Relaxed structures from a DFT study of these cases:
- tricarbonyl(1,3-cyclohexadiene)ruthenium adsorbed on a full inhibitor layer of butylphosphonic acid (bound by BuPO3H2 + OH* → PC4H10O3* + H2O; 3.4 per nm²) on amorphous SiO2 with 4.1 OH per nm²
- the reaction [C4H10O3P]* + Ru(chd)(CO)3 → [C4H10O3P]Ru(chd)(CO)2* + CO (Ru(chd)(CO)3 = tricarbonyl(1,3-cyclohexadiene)ruthenium) at a full inhibitor layer of butylphosphonic acid (bound by BuPO3H2 + OH* → PC4H10O3* + H2O; 3.4 per nm²) on amorphous SiO2 with 4.1 OH per nm²
- the reaction Ru(chd)(CO)3 → Ru(chd)(CO)2* + CO (Ru(chd)(CO)3 = tricarbonyl(1,3-cyclohexadiene)ruthenium) at a full inhibitor layer of butylphosphonic acid (bound by BuPO3H2 + OH* → PC4H10O3* + H2O; 3.4 per nm²) on amorphous SiO2 with 4.1 OH per nm²
- the reaction O-H* + Ru(chd)(CO)3 → O-Ru(CO)3(chd·H)* (Ru(chd)(CO)3 = tricarbonyl(1,3-cyclohexadiene)ruthenium) at a full inhibitor layer of butylphosphonic acid (bound by BuPO3H2 + OH* → PC4H10O3* + H2O; 3.4 per nm²) on amorphous SiO2 with 4.1 OH per nm²
- tricarbonyl(1,3-cyclohexadiene)ruthenium adsorbed on a full inhibitor layer of butylphosphonic acid (bound by BuPO3H2 + OH* → PC4H10O3* + H2O; 3.4 per nm²), less one molecule per cell, on amorphous SiO2 with 4.1 OH per nm²
- the reaction Ru(chd)(CO)3 → Ru(chd)(CO)2* + CO (Ru(chd)(CO)3 = tricarbonyl(1,3-cyclohexadiene)ruthenium) at a full inhibitor layer of butylphosphonic acid (bound by BuPO3H2 + OH* → PC4H10O3* + H2O; 3.4 per nm²), less one molecule per cell, on amorphous SiO2 with 4.1 OH per nm²
- the reaction O-H* + Ru(chd)(CO)3 → O-Ru(CO)3(chd·H)* (Ru(chd)(CO)3 = tricarbonyl(1,3-cyclohexadiene)ruthenium) at a full inhibitor layer of butylphosphonic acid (bound by BuPO3H2 + OH* → PC4H10O3* + H2O; 3.4 per nm²), less one molecule per cell, on amorphous SiO2 with 4.1 OH per nm²
- the reaction [C4H10O3P]* + Ru(chd)(CO)3 → [C4H10O3P]Ru(chd)(CO)2* + CO (Ru(chd)(CO)3 = tricarbonyl(1,3-cyclohexadiene)ruthenium) at a full inhibitor layer of butylphosphonic acid (bound by BuPO3H2 + OH* → PC4H10O3* + H2O; 3.4 per nm²), less one molecule per cell, on amorphous SiO2 with 4.1 OH per nm²

They can include metastable forms and reference structures, such as a clean host or a free molecule. Learned potentials proposed many of the starting structures, and made any amorphous part.

A slab (C25H56O71P4RuSi29), relaxed in r2SCAN+rVV10 with the first 34 atoms held:
186
Lattice="12.0481 0 0 -0.1842 12.0409 0 0 0 30" pbc="T T F"
H 6.495 8.504 6
H 1.397 2.37 6.221
H 5.891 4.253 6.189
H 11.44 11.547 6.236
O 0.269 11.591 6.618
O 0.771 2.226 6.933
O 8.161 3.645 7.092
H 10.633 4.226 7.212
Si 6.606 3.958 7.436
Si 6.571 8.685 7.449
Si 0.771 0.764 7.654
O 7.192 10.182 7.744
H 2.94 4.14 7.884
Si 9.444 3.98 8.027
O 5.941 2.668 8.148
O 7.549 7.546 8.092
O 5.076 8.57 8.086
O 2.237 0.405 8.21
O 6.488 5.182 8.481
O 9.145 0.083 8.704
O 11.695 0.874 8.784
O 9.067 5.368 8.81
O 3.884 10.753 8.875
O 9.703 2.679 8.951
Si 7.654 6.183 8.968
Si 7.948 10.878 9.001
Si 3.326 0.06 9.346
Si 10.2 1.178 9.301
Si 4.285 9.267 9.312
O 8.806 9.659 9.647
O 2.968 8.441 9.835
O 6.863 11.426 10.101
O 5.329 9.28 10.562
O 2.308 11.819 10.685
Si 3.002 4.296 9.331
O 2.994 5.891 9.47
O 4.47 1.165 9.66
Si 5.354 2.52 9.66
O 4.374 3.75 9.987
O 1.796 3.584 10.148
O 7.329 6.449 10.526
Si 2.853 7.025 10.581
O 6.527 2.642 10.786
O 10.345 1.104 10.903
Si 9.199 9.483 11.212
O 1.417 6.801 11.307
O 10.69 10.008 11.459
O 11.73 3.291 11.557
O 4.144 7.032 11.574
Si 1.3 3.31 11.67
O 9.025 7.975 11.736
Si 7.095 11.491 11.709
O 9.035 3.169 11.784
Si 10.458 2.369 11.923
Si 4.988 8.389 11.919
O 7.938 0.872 12.041
Si 7.596 2.443 11.983
Si 7.699 7.07 11.966
Si 2.011 0.286 12.139
O 8.177 10.368 12.101
O 1.956 1.917 12.213
O 0.331 11.797 12.361
O 6.43 7.945 12.512
O 1.723 4.568 12.634
O 5.86 11.33 12.739
Si 1.196 6.106 12.761
Si 11.431 10.578 12.773
O 4.013 9.245 12.883
O 8.08 5.942 13.039
O 0.243 9.325 13.321
O 2.763 11.609 13.251
O 10.779 1.792 13.389
O 11.729 6.106 13.366
O 7.019 2.788 13.476
H 5.65 4.401 13.825
O 1.954 7.165 13.753
O 10.343 11.199 13.831
Si 3.374 10.281 13.96
O 5.346 5.295 14.056
Si 10.286 0.672 14.423
Si 1.148 8.464 14.356
Si 5.944 11.312 14.398
O 9.212 4.133 14.54
Si 8.59 5.608 14.536
H 7.982 10.368 14.521
O 8.737 0.985 14.728
Si 7.389 1.878 14.807
O 6.209 0.789 14.934
Si 11.351 6.442 14.928
H 5.718 8.008 14.918
O 2.274 9.498 14.874
O 7.107 10.324 14.919
O 9.755 6.642 15.048
O 4.551 10.726 14.954
H 4.106 7.413 15.319
H 9.61 3.863 15.429
O 0.077 7.808 15.391
P 5.73 5.741 15.529
O 7.321 5.828 15.556
C 5.15 7.42 15.644
O 11.166 0.792 15.77
O 11.957 5.249 15.855
O 7.394 2.838 16.108
H 11.328 10.21 16.088
O 5.205 4.86 16.59
O 2.614 0.677 16.807
O 10.239 3.642 16.807
H 5.112 9.113 16.926
H 0.716 10.763 16.948
O 0.707 3.2 16.98
P 11.593 4.227 17.017
H 2.625 6.855 17.012
C 5.304 8.043 17.042
C 11.688 10.593 17.048
P 11.114 0.167 17.242
H 5.21 3.431 17.322
H 0.41 2.326 17.427
H 6.349 7.959 17.361
H 2.625 8.573 17.44
O 9.454 11.861 17.559
P 7.096 2.566 17.656
H 8.918 0.502 17.796
O 5.537 2.588 17.753
C 2.901 7.573 17.79
C 2.809 0.839 17.926
H 7.399 4.875 17.941
H 11.899 8.642 17.877
O 11.814 1.12 18.141
O 7.65 1.273 18.125
C 4.385 7.491 18.132
H 10.313 9.35 18.142
C 11.385 9.571 18.145
H 8.815 3.95 18.43
H 4.642 6.454 18.361
C 7.728 4.001 18.505
C 11.741 5.154 18.539
H 0.646 5.691 18.492
H 10.941 5.903 18.573
H 5.367 11.672 18.648
H 2.293 7.349 18.67
H 4.576 8.073 19.039
H 3.328 10.221 19.004
H 8.12 6.699 19.105
C 11.814 10.004 19.538
H 0.811 10.333 19.509
C 4.802 11.678 19.572
C 3.321 2.86 19.745
H 0.422 3.471 19.677
O 3.357 4.008 19.701
Ru 3.239 0.95 19.787
H 10.749 3.719 19.826
C 11.707 4.248 19.774
C 3.651 10.854 19.826
H 11.234 10.877 19.849
C 7.268 4.08 19.962
H 6.18 4.195 19.998
H 6.594 6.782 19.985
C 7.667 6.604 20.095
H 0.227 8.026 20.293
H 6.031 1.335 20.433
H 7.509 3.142 20.473
C 5.256 0.593 20.575
C 1.526 0.823 20.618
H 10.612 8.534 20.583
C 11.648 8.883 20.552
C 7.932 5.236 20.711
H 8.076 7.402 20.717
H 9.012 5.057 20.758
H 0.869 5.53 20.994
C 11.943 5.032 21.059
H 11.197 5.83 21.143
O 0.552 0.738 21.217
C 3.456 10.266 21.208
H 4.121 9.402 21.331
H 2.437 9.881 21.297
H -0.128 9.204 21.56
C 4.343 0.595 21.681
H 7.576 5.228 21.745
H 0.615 3.366 22.243
C 11.897 4.143 22.293
C 3.736 11.316 22.295
H 4.434 1.422 22.379
H 10.93 3.641 22.378
H 2.851 11.475 22.915
H 4.526 10.966 22.971
H 0.011 4.719 23.205

A slab (C25H56O71P4RuSi29), relaxed in r2SCAN+rVV10 with the first 34 atoms held:
186
Lattice="12.0481 0 0 -0.1842 12.0409 0 0 0 30" pbc="T T F"
H 6.495 8.504 6
H 1.397 2.37 6.221
H 5.891 4.253 6.189
H 11.44 11.547 6.236
O 0.269 11.591 6.618
O 0.771 2.226 6.933
O 8.161 3.645 7.092
H 10.633 4.226 7.212
Si 6.606 3.958 7.436
Si 6.571 8.685 7.449
Si 0.771 0.764 7.654
O 7.192 10.182 7.744
H 2.94 4.14 7.884
Si 9.444 3.98 8.027
O 5.941 2.668 8.148
O 7.549 7.546 8.092
O 5.076 8.57 8.086
O 2.237 0.405 8.21
O 6.488 5.182 8.481
O 9.145 0.083 8.704
O 11.695 0.874 8.784
O 9.067 5.368 8.81
O 3.884 10.753 8.875
O 9.703 2.679 8.951
Si 7.654 6.183 8.968
Si 7.948 10.878 9.001
Si 3.326 0.06 9.346
Si 10.2 1.178 9.301
Si 4.285 9.267 9.312
O 8.806 9.659 9.647
O 2.968 8.441 9.835
O 6.863 11.426 10.101
O 5.329 9.28 10.562
O 2.308 11.819 10.685
Si 3.005 4.3 9.331
O 2.993 5.895 9.475
O 4.469 1.166 9.659
Si 5.354 2.519 9.661
O 4.377 3.752 9.985
O 1.798 3.593 10.15
O 7.324 6.451 10.524
Si 2.849 7.027 10.587
O 6.521 2.628 10.797
O 10.34 1.102 10.902
Si 9.197 9.477 11.213
O 1.413 6.808 11.314
O 11.722 3.294 11.539
O 10.684 10.01 11.461
O 4.138 7.034 11.582
Si 1.291 3.319 11.668
O 9.023 7.968 11.736
Si 7.097 11.483 11.711
O 9.029 3.167 11.772
Si 10.454 2.373 11.914
Si 4.984 8.392 11.918
Si 7.597 2.432 11.989
Si 7.691 7.069 11.966
Si 2.003 0.296 12.132
O 7.942 0.862 12.057
O 8.176 10.36 12.102
O 1.953 1.927 12.209
O 0.317 11.819 12.341
O 6.424 7.949 12.51
O 1.695 4.575 12.642
O 5.862 11.315 12.741
Si 1.176 6.115 12.768
Si 11.434 10.589 12.765
O 4.002 9.253 12.873
O 8.05 5.938 13.041
O 0.275 9.347 13.286
O 2.743 11.617 13.253
O 10.777 1.804 13.38
O 11.707 6.132 13.369
O 7.044 2.771 13.492
O 1.935 7.168 13.768
O 10.364 11.207 13.844
H 5.768 4.248 13.873
Si 3.369 10.288 13.95
O 5.366 5.106 14.096
Si 1.141 8.483 14.35
Si 10.329 0.684 14.433
Si 5.951 11.291 14.4
O 9.221 4.147 14.52
Si 8.572 5.609 14.536
H 7.989 10.336 14.61
O 8.788 0.991 14.787
Si 7.421 1.861 14.826
H 5.672 7.87 14.832
O 6.251 0.764 14.933
Si 11.312 6.497 14.922
O 2.276 9.504 14.874
O 7.085 10.278 14.931
O 4.541 10.741 14.944
O 9.715 6.674 15.03
H 4.061 7.237 15.164
H 9.648 3.85 15.387
O 0.035 7.868 15.373
P 5.725 5.638 15.546
O 7.313 5.788 15.572
C 5.082 7.299 15.552
O 11.287 0.824 15.727
O 11.913 5.335 15.887
O 7.375 2.83 16.119
H 11.218 10.1 16.451
H 0.781 10.826 16.496
O 10.323 3.529 16.713
O 5.233 4.797 16.655
H 4.84 9.041 16.742
H 2.691 6.41 16.826
C 5.127 8.001 16.916
O 0.819 3.375 17.009
P 11.595 4.254 17
C -0.146 10.693 17.065
P 11.34 0.266 17.221
H 2.36 8.125 17.151
H 6.162 8.034 17.271
O 8.957 8.989 17.326
H 0.604 2.456 17.429
H 5.202 3.279 17.41
C 2.783 7.207 17.569
O 9.702 11.984 17.641
P 7.133 2.509 17.67
H 9.128 0.606 17.811
O 5.576 2.453 17.818
C 4.226 7.418 18.005
O 0.062 1.221 18.059
O 7.774 1.238 18.086
H 8.743 4.131 18.088
H 7.11 4.793 18.25
H 0.194 8.905 18.196
C 8.504 9.276 18.34
H 2.28 10.263 18.323
H 4.631 6.47 18.368
H 2.167 6.923 18.424
C 0.151 9.983 18.392
C 7.756 3.953 18.52
H 10.616 5.771 18.536
C 11.512 5.138 18.555
H 0.332 5.8 18.617
H 4.246 8.119 18.843
C 1.46 10.433 19.032
H 11.367 10.131 19.092
O 5.081 10.809 19.213
H 1.428 11.512 19.207
H 6.847 6.906 19.503
C 6.101 10.388 19.516
H 10.64 3.472 19.624
H 0.332 3.542 19.714
C 11.481 4.164 19.737
C 7.842 3.773 20.037
Ru 7.755 9.607 20.072
H 1.797 8.618 20.173
H 8.449 2.891 20.266
C 1.751 9.699 20.332
H 5.981 2.754 20.427
H 5.858 4.499 20.442
H 8.382 4.636 20.445
H 9.168 7.129 20.437
C 6.984 7.534 20.38
C 8.697 11.246 20.373
O 9.418 0.173 20.669
C 6.498 3.663 20.747
H 4.896 7.655 20.843
H 2.705 10.015 20.759
C 8.325 7.652 20.872
C 11.388 4.87 21.083
H 10.502 5.515 21.097
H 0.971 9.892 21.075
H 0.203 5.533 21.205
C 5.84 7.525 21.374
H 5.79 6.536 21.846
C 8.509 8.627 21.881
H 10.439 3.237 22.142
C 11.315 3.883 22.24
C 7.325 9.359 22.236
H 0.148 3.239 22.259
C 6.668 3.659 22.26
H 9.496 8.87 22.257
C 6.021 8.618 22.436
H 5.196 9.332 22.397
H 7.284 2.814 22.579
H 7.163 4.573 22.601
H 5.708 3.585 22.774
H 7.473 10.216 22.886
H 11.25 4.396 23.201
H 6.003 8.182 23.443

A slab (C25H56O71P4RuSi29), relaxed in r2SCAN+rVV10 with the first 34 atoms held:
186
Lattice="12.0481 0 0 -0.1842 12.0409 0 0 0 30" pbc="T T F"
H 6.495 8.504 6
H 1.397 2.37 6.221
H 5.891 4.253 6.189
H 11.44 11.547 6.236
O 0.269 11.591 6.618
O 0.771 2.226 6.933
O 8.161 3.645 7.092
H 10.633 4.226 7.212
Si 6.606 3.958 7.436
Si 6.571 8.685 7.449
Si 0.771 0.764 7.654
O 7.192 10.182 7.744
H 2.94 4.14 7.884
Si 9.444 3.98 8.027
O 5.941 2.668 8.148
O 7.549 7.546 8.092
O 5.076 8.57 8.086
O 2.237 0.405 8.21
O 6.488 5.182 8.481
O 9.145 0.083 8.704
O 11.695 0.874 8.784
O 9.067 5.368 8.81
O 3.884 10.753 8.875
O 9.703 2.679 8.951
Si 7.654 6.183 8.968
Si 7.948 10.878 9.001
Si 3.326 0.06 9.346
Si 10.2 1.178 9.301
Si 4.285 9.267 9.312
O 8.806 9.659 9.647
O 2.968 8.441 9.835
O 6.863 11.426 10.101
O 5.329 9.28 10.562
O 2.308 11.819 10.685
Si 3 4.297 9.331
O 2.988 5.891 9.472
O 4.469 1.166 9.66
Si 5.353 2.521 9.659
O 4.374 3.752 9.986
O 1.797 3.582 10.151
O 7.33 6.449 10.525
Si 2.852 7.026 10.583
O 6.525 2.643 10.786
O 10.345 1.104 10.902
Si 9.201 9.485 11.212
O 1.419 6.805 11.316
O 10.692 10.009 11.463
O 11.73 3.291 11.558
O 4.146 7.031 11.572
Si 1.3 3.309 11.673
O 9.029 7.976 11.733
Si 7.096 11.491 11.709
O 9.034 3.171 11.779
Si 10.457 2.371 11.921
Si 4.991 8.387 11.918
O 7.939 0.873 12.039
Si 7.596 2.443 11.981
Si 7.704 7.069 11.964
Si 2.013 0.284 12.14
O 8.179 10.369 12.101
O 1.957 1.916 12.215
O 0.332 11.797 12.365
O 6.435 7.944 12.509
O 1.721 4.568 12.638
O 5.862 11.331 12.74
Si 1.197 6.107 12.769
Si 11.432 10.577 12.779
O 4.017 9.241 12.886
O 8.097 5.94 13.032
O 0.249 9.326 13.325
O 2.764 11.604 13.251
O 10.774 1.791 13.385
O 11.731 6.11 13.376
O 7.02 2.788 13.474
H 5.633 4.402 13.77
O 1.954 7.165 13.764
O 10.344 11.197 13.836
O 5.366 5.309 13.994
Si 3.378 10.278 13.962
Si 10.281 0.672 14.42
Si 1.148 8.466 14.364
Si 5.945 11.313 14.399
O 9.232 4.125 14.528
Si 8.602 5.596 14.527
H 7.987 10.377 14.521
O 8.731 0.98 14.724
Si 7.386 1.877 14.807
O 6.205 0.79 14.935
Si 11.353 6.448 14.938
H 5.733 7.993 14.88
O 2.28 9.495 14.881
O 7.112 10.328 14.918
O 4.556 10.722 14.956
O 9.755 6.637 15.055
H 4.126 7.418 15.334
H 9.631 3.854 15.417
O 0.075 7.818 15.403
P 5.733 5.724 15.481
O 7.323 5.796 15.537
C 5.182 7.408 15.62
O 11.159 0.807 15.764
O 11.965 5.265 15.871
O 7.395 2.837 16.107
H 11.021 10.02 16.443
H 0.553 10.809 16.422
O 5.18 4.823 16.511
O 2.614 0.604 16.716
O 10.259 3.631 16.796
O 0.735 3.2 16.936
H 5.147 9.08 16.926
P 11.612 4.215 17.01
C 5.394 8.018 17.015
C 11.713 10.627 17.036
H 2.833 6.583 17.107
P 11.13 0.191 17.239
H 5.2 3.421 17.304
H 6.458 7.977 17.269
H 0.454 2.326 17.393
H 2.715 8.318 17.442
O 9.471 11.901 17.578
P 7.098 2.587 17.658
H 8.941 0.547 17.818
C 2.829 0.72 17.838
O 5.538 2.597 17.761
C 3.069 7.361 17.839
H 7.393 4.904 17.917
H 0.563 8.968 18.023
O 11.857 1.135 18.125
O 7.663 1.306 18.147
C 4.561 7.409 18.143
C 0.063 9.896 18.318
H 8.812 3.985 18.407
H 4.91 6.401 18.377
C 7.724 4.035 18.487
H 0.668 5.636 18.527
H 5.437 11.611 18.528
C 11.764 5.095 18.559
H 10.961 5.839 18.624
H 2.497 7.145 18.744
H 10.2 8.984 18.705
H 3.44 10.083 18.804
H 0.81 10.491 18.853
H 4.732 8.019 19.035
H 8.25 6.685 19.104
C 10.959 9.555 19.255
C 4.864 11.559 19.447
H 0.44 3.355 19.61
H 10.465 10.471 19.591
Ru 3.251 0.754 19.703
C 3.741 10.687 19.655
C 3.264 2.666 19.768
H 10.775 3.62 19.8
O 3.263 3.815 19.803
C 11.739 4.139 19.756
C 7.27 4.12 19.946
H 6.189 4.291 19.985
H 6.759 6.874 20.025
C 7.818 6.616 20.105
H -0.081 7.854 20.152
H 6.027 1.214 20.388
H 7.46 3.165 20.446
C 5.278 0.44 20.491
C 1.537 0.458 20.485
C 11.444 8.764 20.461
C 8 5.228 20.707
H 8.301 7.378 20.72
H 9.067 4.984 20.75
O 0.561 0.22 21.039
H 0.93 5.362 21.007
C 3.554 10.033 21.009
C -0.037 4.851 21.074
H 10.618 8.47 21.111
H 4.246 9.186 21.104
H 0.091 9.359 21.058
H 2.548 9.612 21.068
H 11.261 5.633 21.233
C 4.356 0.362 21.588
H 7.645 5.231 21.742
H 0.742 3.121 22.117
C 3.789 11.045 22.142
C -0.03 3.883 22.248
H 4.414 1.16 22.322
H 11.06 3.366 22.335
H 4.583 10.692 22.811
H 2.893 11.148 22.757
H 0.162 4.398 23.191

A slab (C16H48O68P4Si29), relaxed in r2SCAN+rVV10 with the first 34 atoms held:
165
Lattice="12.0481 0 0 -0.1842 12.0409 0 0 0 30" pbc="T T F"
H 6.495 8.504 6
H 1.397 2.37 6.221
H 5.891 4.253 6.189
H 11.44 11.547 6.236
O 0.269 11.591 6.618
O 0.771 2.226 6.933
O 8.161 3.645 7.092
H 10.633 4.226 7.212
Si 6.606 3.958 7.436
Si 6.571 8.685 7.449
Si 0.771 0.764 7.654
O 7.192 10.182 7.744
H 2.94 4.14 7.884
Si 9.444 3.98 8.027
O 5.941 2.668 8.148
O 7.549 7.546 8.092
O 5.076 8.57 8.086
O 2.237 0.405 8.21
O 6.488 5.182 8.481
O 9.145 0.083 8.704
O 11.695 0.874 8.784
O 9.067 5.368 8.81
O 3.884 10.753 8.875
O 9.703 2.679 8.951
Si 7.654 6.183 8.968
Si 7.948 10.878 9.001
Si 3.326 0.06 9.346
Si 10.2 1.178 9.301
Si 4.285 9.267 9.312
O 8.806 9.659 9.647
O 2.968 8.441 9.835
O 6.863 11.426 10.101
O 5.329 9.28 10.562
O 2.308 11.819 10.685
Si 3.003 4.297 9.331
O 2.996 5.892 9.467
O 4.47 1.165 9.659
Si 5.355 2.519 9.661
O 4.375 3.749 9.987
O 1.796 3.59 10.15
O 7.327 6.45 10.525
Si 2.853 7.024 10.579
O 6.526 2.635 10.79
O 10.339 1.101 10.903
Si 9.194 9.48 11.214
O 1.417 6.805 11.303
O 10.679 10.015 11.468
O 11.724 3.285 11.551
O 4.144 7.029 11.573
Si 1.293 3.314 11.67
O 9.02 7.972 11.74
Si 7.091 11.489 11.708
O 9.031 3.165 11.786
Si 10.454 2.365 11.925
Si 4.985 8.387 11.916
Si 7.593 2.438 11.991
Si 7.692 7.066 11.967
Si 2.005 0.29 12.135
O 7.935 0.867 12.056
O 8.169 10.363 12.104
O 1.955 1.921 12.212
O 0.321 11.809 12.352
O 6.425 7.945 12.512
O 1.702 4.573 12.638
O 5.848 11.321 12.727
Si 1.182 6.114 12.757
Si 11.426 10.59 12.777
O 4.002 9.242 12.874
O 8.059 5.934 13.041
O 11.709 6.134 13.345
O 0.249 9.34 13.311
O 2.749 11.61 13.253
O 10.776 1.795 13.392
O 7.021 2.785 13.484
O 1.939 7.168 13.756
O 10.351 11.21 13.848
H 5.678 4.343 13.882
Si 3.369 10.278 13.951
O 5.332 5.222 14.112
Si 10.296 0.684 14.443
Si 1.139 8.473 14.353
H 7.954 10.306 14.431
Si 5.942 11.3 14.386
Si 8.574 5.61 14.539
O 9.206 4.14 14.553
O 8.751 1.002 14.763
Si 7.388 1.873 14.818
O 6.217 0.773 14.92
Si 11.325 6.468 14.906
H 5.696 7.953 14.883
O 2.271 9.499 14.872
O 7.11 10.311 14.892
O 4.545 10.726 14.944
O 9.73 6.666 15.028
H 4.089 7.374 15.322
H 9.605 3.872 15.443
O 0.054 7.831 15.382
P 5.725 5.712 15.569
O 7.316 5.824 15.57
C 5.137 7.391 15.635
O 11.201 0.819 15.774
O 11.926 5.269 15.823
O 7.345 2.835 16.115
H 11.308 10.195 16.225
O 5.231 4.856 16.665
O 10.243 3.645 16.814
H 0.79 10.842 16.827
H 5.137 9.126 16.864
O 0.729 3.305 17.035
P 11.576 4.28 17.017
H 2.614 6.967 16.991
C 5.312 8.058 17.009
C 11.789 10.665 17.088
P 11.203 0.233 17.264
H 6.356 7.964 17.324
H 5.173 3.342 17.403
H 0.462 2.408 17.475
H 2.649 8.675 17.455
O 9.564 11.925 17.644
P 7.087 2.531 17.668
H 8.987 0.548 17.83
O 5.528 2.507 17.808
C 2.906 7.664 17.782
H 7.525 4.835 17.883
H 0.01 8.759 18.007
O 7.695 1.249 18.094
O 11.942 1.193 18.126
C 4.389 7.551 18.117
C 11.676 9.742 18.304
H 4.628 6.513 18.36
C 7.71 3.97 18.521
C 11.652 5.28 18.5
H 0.533 5.856 18.457
H 10.821 5.994 18.474
H 8.791 3.837 18.583
H 10.618 9.604 18.551
H 2.296 7.433 18.658
H 4.598 8.145 19.012
H 8.338 6.607 19.093
H 1.431 10.416 19.259
C 0.388 10.223 19.533
H 0.378 3.707 19.756
H 10.685 3.836 19.79
H 6.024 4.412 19.786
C 11.605 4.43 19.772
H 6.759 6.931 19.804
C 7.082 4.158 19.903
H -0.017 11.182 19.87
C 7.78 6.615 20.032
H 0.754 8.248 20.342
H 7.118 3.217 20.46
C 7.788 5.249 20.708
H 8.229 7.376 20.672
C 0.327 9.203 20.661
H 8.821 4.939 20.899
C 11.695 5.278 21.035
H 0.593 5.83 21.029
H 10.902 6.036 21.021
H 11.341 9.014 20.963
H 0.877 9.538 21.54
H 7.307 5.325 21.688
H 0.34 3.692 22.337
H 10.64 3.906 22.341
C 11.593 4.439 22.3
H 11.67 5.056 23.197

A slab (C25H56O71P4RuSi29), relaxed in r2SCAN+rVV10 with the first 34 atoms held:
186
Lattice="12.0481 0 0 -0.1842 12.0409 0 0 0 30" pbc="T T F"
H 6.495 8.504 6
H 1.397 2.37 6.221
H 5.891 4.253 6.189
H 11.44 11.547 6.236
O 0.269 11.591 6.618
O 0.771 2.226 6.933
O 8.161 3.645 7.092
H 10.633 4.226 7.212
Si 6.606 3.958 7.436
Si 6.571 8.685 7.449
Si 0.771 0.764 7.654
O 7.192 10.182 7.744
H 2.94 4.14 7.884
Si 9.444 3.98 8.027
O 5.941 2.668 8.148
O 7.549 7.546 8.092
O 5.076 8.57 8.086
O 2.237 0.405 8.21
O 6.488 5.182 8.481
O 9.145 0.083 8.704
O 11.695 0.874 8.784
O 9.067 5.368 8.81
O 3.884 10.753 8.875
O 9.703 2.679 8.951
Si 7.654 6.183 8.968
Si 7.948 10.878 9.001
Si 3.326 0.06 9.346
Si 10.2 1.178 9.301
Si 4.285 9.267 9.312
O 8.806 9.659 9.647
O 2.968 8.441 9.835
O 6.863 11.426 10.101
O 5.329 9.28 10.562
O 2.308 11.819 10.685
Si 3.017 4.298 9.335
O 3.037 5.895 9.49
O 4.474 1.161 9.657
Si 5.37 2.511 9.675
O 4.383 3.742 9.99
O 1.797 3.628 10.163
O 7.282 6.495 10.494
Si 2.837 7.032 10.583
O 6.52 2.608 10.828
O 10.333 1.088 10.901
Si 9.2 9.477 11.204
O 1.39 6.819 11.276
O 10.683 10.039 11.399
O 11.717 3.266 11.535
O 4.121 7.049 11.617
Si 1.281 3.329 11.674
O 9.035 7.967 11.723
Si 7.105 11.481 11.716
O 9.03 3.158 11.772
Si 10.444 2.355 11.919
Si 7.717 7.041 11.937
Si 5.013 8.411 11.932
Si 7.599 2.428 12.034
Si 2.008 0.32 12.128
O 7.95 0.85 12.066
O 8.167 10.337 12.106
O 1.982 1.952 12.203
O 0.302 11.888 12.311
O 6.446 7.92 12.521
O 1.618 4.612 12.647
H 4.765 5.781 12.744
Si 1.064 6.143 12.723
Si 11.429 10.637 12.695
O 5.887 11.287 12.771
O 8.182 5.818 12.856
O 4.024 9.249 12.894
O 5.469 5.279 13.19
O 11.571 6.218 13.244
O 0.319 9.414 13.171
O 2.729 11.608 13.246
O 10.75 1.799 13.394
O 7.14 2.751 13.554
O 1.814 7.176 13.748
O 10.33 11.197 13.765
Si 3.352 10.285 13.955
Si 1.065 8.53 14.297
Si 10.316 0.647 14.424
Si 8.492 5.528 14.415
Si 5.931 11.313 14.428
H 7.9 10.184 14.459
O 9.261 4.135 14.645
P 5.498 5.265 14.773
Si 11.135 6.608 14.786
H 3.631 6.653 14.837
O 2.24 9.494 14.849
O 8.801 0.966 14.853
Si 7.434 1.867 14.909
O 9.53 6.717 14.894
O 6.251 0.765 14.972
O 7.111 10.328 14.993
O 4.522 10.741 14.955
O 7.018 5.582 15.127
H 5.089 7.583 15.208
O 11.897 7.991 15.24
O 5.02 3.974 15.297
C 4.561 6.646 15.412
H 9.658 3.947 15.53
O 11.292 0.611 15.7
O 11.757 5.45 15.732
O 1.252 2.036 16.214
O 7.44 2.739 16.262
H 1.631 11.295 16.447
H 10.106 10.413 16.495
H 4.929 3.045 16.596
P 0.325 1.013 16.779
H 2.111 6.682 16.775
H 1.217 3.283 16.903
C 4.238 6.496 16.908
O 10.551 3.693 17.027
H 2.946 8.22 16.999
P 11.645 4.72 17.138
C 7.814 7.894 17.12
H 4.166 5.435 17.169
C 2.933 7.174 17.31
Ru 7.414 9.702 17.315
H 0.165 10.756 17.263
C 0.933 11.532 17.255
H 8.858 0.266 17.416
O 5.188 2.5 17.389
O 1.009 4.171 17.426
O 8.234 6.844 17.383
C 9.559 10.257 17.42
H 5.063 6.915 17.492
H 6.564 5.068 17.567
H 3.712 0.231 17.736
P 6.711 2.706 17.708
C 5.577 9.677 17.723
H 11.015 2.292 17.799
C 8.753 11.339 17.897
O 11.544 1.473 18.024
H 10.686 8.522 17.954
H 10.37 6.403 18.142
H 0.049 6.776 18.119
O 4.491 9.687 18.115
C 6.942 4.366 18.31
C 11.365 5.995 18.344
H 2.742 1.513 18.407
H 8.02 4.531 18.377
C 10.261 9.393 18.453
C 3.067 0.483 18.583
O 7.253 1.684 18.608
C 1.682 11.586 18.593
C 2.71 7.081 18.813
H 2.025 10.57 18.814
H 11.102 9.948 18.887
C 7.893 11.023 18.968
H 2.61 6.039 19.127
H 1.812 7.619 19.127
H 7.194 11.756 19.343
H 6.042 6.718 19.428
H 3.551 7.521 19.352
C 7.945 9.638 19.37
H 0.984 11.863 19.39
H 5.193 4.355 19.575
H 9.167 7.895 19.598
C 9.294 8.981 19.572
H 10.274 3.762 19.715
C 6.262 4.586 19.662
H 4.757 1.048 19.81
C 11.481 5.555 19.808
C 3.87 0.416 19.873
H 0.382 5.031 19.96
H 9.383 5.22 20.084
H 7.175 9.31 20.064
H 4.016 11.435 20.071
C 6.423 6.014 20.176
C 10.321 4.693 20.289
H 7.488 6.245 20.282
H 6.67 3.881 20.393
H 11.528 6.462 20.42
H 9.689 9.271 20.553
C 10.501 0.229 20.719
H 3.274 0.746 20.729
O 10.001 1.228 20.858
H 4.641 6.037 21.408
C 5.711 6.234 21.503
C 10.417 4.379 21.774
H 5.831 7.26 21.857
H 11.332 3.825 21.998
H 9.574 3.774 22.106
H 6.103 5.566 22.274
H 10.431 5.297 22.367
